Relaxed structures: I-42m Cu2WS4(001) on F-43m BP(110)

3 cells of Cu2WS4(001) on 6 of BP(110), with [010] along [1-1-2]; the film is strained by +2.7% and −3.1% in the plane and +0.9% along its normal. The learned potential PET-MAD placed the film on the substrate, for up to three pairs of terminations. DFT then relaxed up to 6 Å on each side of the interface, with the rest of the substrate held and the rest of the film rigid, and the same atoms of each slab alone.

The interface (84 B, 24 Cu, 84 P, 48 S and 12 W atoms), relaxed in r2SCAN+rVV10:
252
Lattice="3.201 4.527 0 -12.8041 9.0539 0 0 0 56" pbc="T T F"
P 0 1.087 7.483
P -6.402 5.614 7.483
P -3.201 5.614 7.483
P 0 5.614 7.483
P -9.603 10.141 7.483
P -6.402 10.141 7.483
B -1.599 2.029 7.954
B -8.002 6.556 7.954
B -4.801 6.556 7.954
B -1.6 6.556 7.954
B -11.203 11.083 7.954
B -8.002 11.083 7.954
B 0 0.004 9.202
P -4.801 3.427 9.225
P -1.6 3.427 9.225
P 1.601 3.427 9.225
B -6.402 4.531 9.202
B -3.201 4.531 9.202
B 0 4.531 9.202
P -11.204 7.954 9.225
P -8.002 7.954 9.225
P -4.801 7.954 9.225
B -9.603 9.058 9.202
B -6.402 9.058 9.202
P 0.001 1.128 10.822
B -1.6 2.262 10.835
P -6.401 5.655 10.822
P -3.2 5.655 10.822
P 0.001 5.655 10.822
B -8.002 6.789 10.835
B -4.801 6.789 10.835
B -1.6 6.789 10.835
P -9.602 10.182 10.822
P -6.401 10.182 10.822
B -11.203 11.316 10.835
B -8.002 11.316 10.835
B 0 0 12.428
P -4.802 3.395 12.428
P -1.601 3.395 12.428
P 1.6 3.395 12.428
B -6.402 4.527 12.428
B -3.201 4.527 12.428
B 0 4.527 12.428
P -11.204 7.922 12.428
P -8.003 7.922 12.428
P -4.802 7.922 12.428
B -9.603 9.054 12.428
B -6.402 9.054 12.428
P 0 1.132 14.029
B -1.601 2.263 14.029
B 1.601 2.263 14.029
P -6.402 5.659 14.029
P -3.201 5.659 14.029
P 0 5.659 14.029
B -8.003 6.79 14.029
B -4.802 6.79 14.029
B -1.601 6.79 14.029
P -9.603 10.186 14.029
P -6.402 10.186 14.029
B -8.003 11.317 14.029
B 0 0 15.63
P -4.802 3.395 15.63
P -1.601 3.395 15.63
P 1.6 3.395 15.63
B -6.402 4.527 15.63
B -3.201 4.527 15.63
B 0 4.527 15.63
P -11.204 7.922 15.63
P -8.003 7.922 15.63
P -4.802 7.922 15.63
B -9.603 9.054 15.63
B -6.402 9.054 15.63
P 0 1.132 17.23
B -1.601 2.263 17.23
B 1.601 2.263 17.23
P -6.402 5.659 17.23
P -3.201 5.659 17.23
P 0 5.659 17.23
B -8.003 6.79 17.23
B -4.802 6.79 17.23
B -1.601 6.79 17.23
P -9.603 10.186 17.23
P -6.402 10.186 17.23
B -8.003 11.317 17.23
B 0 0 18.831
P -4.802 3.395 18.831
P -1.601 3.395 18.831
P 1.6 3.395 18.831
B -6.402 4.527 18.831
B -3.201 4.527 18.831
B 0 4.527 18.831
P -11.204 7.922 18.831
P -8.003 7.922 18.831
P -4.802 7.922 18.831
B -9.603 9.054 18.831
B -6.402 9.054 18.831
P 0 1.132 20.431
B -1.601 2.263 20.431
B 1.601 2.263 20.431
P -6.402 5.659 20.431
P -3.201 5.659 20.431
P 0 5.659 20.431
B -8.003 6.79 20.431
B -4.802 6.79 20.431
B -1.601 6.79 20.431
P -9.603 10.186 20.431
P -6.402 10.186 20.431
B -8.003 11.317 20.431
B 0 0 22.032
P -4.802 3.395 22.032
P -1.601 3.395 22.032
P 1.6 3.395 22.032
B -6.402 4.527 22.032
B -3.201 4.527 22.032
B 0 4.527 22.032
P -11.204 7.922 22.032
P -8.003 7.922 22.032
P -4.802 7.922 22.032
B -9.603 9.054 22.032
B -6.402 9.054 22.032
P 0.001 1.124 23.627
B -1.6 2.255 23.619
P -6.392 5.669 23.648
P -3.201 5.668 23.63
P -0.004 5.663 23.621
B -4.796 6.809 23.642
B -1.602 6.797 23.63
P -9.595 10.178 23.633
P -6.395 10.184 23.647
B -11.201 11.304 23.616
B -7.995 11.314 23.634
B -7.996 6.797 23.653
P -4.799 3.409 25.231
P -1.598 3.38 25.218
P 1.593 3.374 25.207
B -3.194 4.52 25.22
B 0.001 4.502 25.194
B -9.594 9.048 25.237
P -7.99 12.439 25.241
B -9.605 13.545 25.209
B -6.388 4.56 25.271
P -7.989 7.922 25.277
P -4.783 7.947 25.251
B -6.391 9.063 25.263
P -0.001 1.099 26.822
B -1.593 2.212 26.791
P -3.198 5.71 26.823
P 0.009 5.657 26.801
B -1.58 6.76 26.804
P -9.611 10.21 26.812
B -11.223 11.28 26.777
B -8.004 11.308 26.843
P -6.36 5.711 26.897
B -7.99 6.813 26.921
B -4.771 6.857 26.864
P -6.387 10.194 26.882
B 0.016 4.244 28.049
B -3.146 4.298 28.065
B -9.633 13.322 28.175
P -4.761 3.379 28.377
B -6.302 4.53 28.442
B -6.342 9.017 28.44
B -9.645 9.072 28.352
P -1.584 3.313 28.473
P 1.572 3.252 28.483
P -4.708 7.915 28.53
P -7.973 12.4 28.503
P -8.048 7.956 28.552
S -5.894 5.607 30.114
S -9.82 9.864 30.151
S -6.227 9.92 30.167
S 2.409 5.03 30.663
S -1.72 7.064 30.874
W -9.585 7.566 30.948
S -1.23 3.823 31.307
Cu -7.692 5.75 31.473
Cu -8.006 9.894 31.466
Cu -11.52 9.478 31.572
W -5.513 4.366 32.002
Cu -3.617 6.656 32.141
Cu 0.888 4.164 32.203
W -0.766 1.949 32.358
Cu -3.182 3.103 32.387
S -7.892 7.821 32.421
S -8.061 11.928 32.481
S -4.26 8.623 33.064
S 1.298 2.087 33.209
S -3.891 4.948 33.458
S 0.718 5.906 33.688
S -1.186 3.638 35.851
S 2.549 4.224 35.851
S -5.454 6.656 35.851
S -1.719 7.242 35.851
S -9.722 9.674 35.851
S -5.988 10.26 35.851
Cu -3.054 3.176 37.145
Cu 0.681 3.93 37.144
W -1.454 5.44 37.142
Cu -7.322 6.194 37.145
Cu -3.587 6.948 37.144
W -5.722 8.458 37.142
Cu -11.59 9.212 37.145
Cu -7.855 9.966 37.144
W -9.99 11.476 37.142
S 1.033 2.073 38.44
S -3.235 5.091 38.44
S 0.328 5.788 38.44
S -7.503 8.109 38.44
S -3.94 8.806 38.44
S -8.208 11.824 38.44
S -1.186 3.469 40.947
S 2.549 4.393 40.948
S -5.454 6.487 40.947
S -1.719 7.411 40.948
S -9.722 9.505 40.947
S -5.987 10.429 40.948
W -0.921 1.667 42.239
Cu -3.054 3.175 42.24
Cu 0.681 3.93 42.241
W -5.189 4.685 42.239
Cu -7.322 6.194 42.24
Cu -3.587 6.948 42.241
W -9.457 7.703 42.239
Cu -11.59 9.211 42.24
Cu -7.855 9.966 42.241
S 0.861 2.016 43.536
S -3.407 5.034 43.536
S 0.499 5.845 43.536
S -7.675 8.052 43.536
S -3.769 8.864 43.536
S -8.037 11.881 43.536
S -1.187 3.639 46.1
S 2.545 4.216 46.102
S -5.455 6.657 46.1
S -1.723 7.234 46.102
S -9.723 9.675 46.1
S -5.991 10.252 46.102
Cu -3.052 3.172 47.383
Cu 0.68 3.928 47.394
W -1.455 5.436 47.402
Cu -7.32 6.19 47.383
Cu -3.588 6.946 47.394
W -5.723 8.454 47.402
Cu -11.588 9.208 47.383
Cu -7.856 9.964 47.394
W -9.991 11.471 47.402
S 1.026 2.066 48.691
S -3.242 5.084 48.691
S 0.331 5.785 48.696
S -7.51 8.102 48.691
S -3.937 8.803 48.696
S -8.205 11.821 48.696

The strained slab of I-42m Cu2WS4(001) alone (24 Cu, 48 S and 12 W atoms), relaxed in r2SCAN+rVV10:
84
Lattice="3.201 4.527 0 -12.8041 9.0539 0 0 0 32" pbc="T T F"
S -1.122 3.483 7.002
S 2.611 4.406 6.997
S -5.391 6.499 7.002
S -1.658 7.422 7.001
S -9.657 9.517 7.001
S -5.926 10.44 7
W -0.856 1.681 8.29
Cu -2.987 3.195 8.3
Cu 0.752 3.94 8.309
W -5.125 4.698 8.292
Cu -7.256 6.212 8.3
Cu -3.518 6.956 8.311
W -9.393 7.716 8.291
Cu -11.523 9.23 8.297
Cu -7.785 9.975 8.31
S 0.926 2.026 9.595
S -3.344 5.043 9.598
S 0.561 5.861 9.59
S -7.613 8.061 9.598
S -3.709 8.879 9.592
S -7.976 11.897 9.59
S -1.124 3.656 12.158
S 2.611 4.241 12.158
S -5.392 6.674 12.158
S -1.657 7.259 12.158
S -9.66 9.691 12.158
S -5.926 10.277 12.158
W -1.392 5.457 13.449
W -5.66 8.475 13.449
W -9.928 11.493 13.449
Cu -2.992 3.193 13.451
Cu 0.743 3.947 13.451
Cu -7.26 6.211 13.451
Cu -3.525 6.965 13.451
Cu -11.528 9.229 13.451
Cu -7.793 9.983 13.451
S 1.095 2.09 14.747
S -3.173 5.108 14.747
S 0.39 5.806 14.747
S -7.441 8.126 14.747
S -3.878 8.824 14.747
S -8.146 11.842 14.747
S -1.124 3.487 17.254
S 2.611 4.41 17.255
S -5.392 6.505 17.254
S -1.657 7.428 17.255
S -9.66 9.523 17.254
S -5.925 10.446 17.255
W -0.859 1.685 18.545
Cu -2.992 3.193 18.547
Cu 0.743 3.948 18.548
W -5.127 4.702 18.545
Cu -7.26 6.211 18.547
Cu -3.525 6.966 18.548
W -9.395 7.721 18.545
Cu -11.528 9.229 18.547
Cu -7.793 9.984 18.548
S 0.923 2.033 19.843
S -3.345 5.051 19.843
S 0.561 5.863 19.843
S -7.613 8.069 19.843
S -3.707 8.881 19.843
S -7.975 11.899 19.843
S -1.125 3.656 22.407
S 2.607 4.233 22.409
S -5.393 6.674 22.407
S -1.661 7.251 22.409
S -9.661 9.692 22.407
S -5.929 10.269 22.409
Cu -2.99 3.189 23.69
Cu 0.742 3.945 23.701
W -1.393 5.453 23.709
Cu -7.258 6.207 23.69
Cu -3.526 6.963 23.701
W -5.661 8.471 23.709
Cu -11.526 9.225 23.69
Cu -7.794 9.981 23.701
W -9.929 11.489 23.709
S 1.088 2.084 24.998
S -3.18 5.102 24.998
S 0.393 5.803 25.003
S -7.448 8.12 24.998
S -3.875 8.821 25.003
S -8.143 11.839 25.003
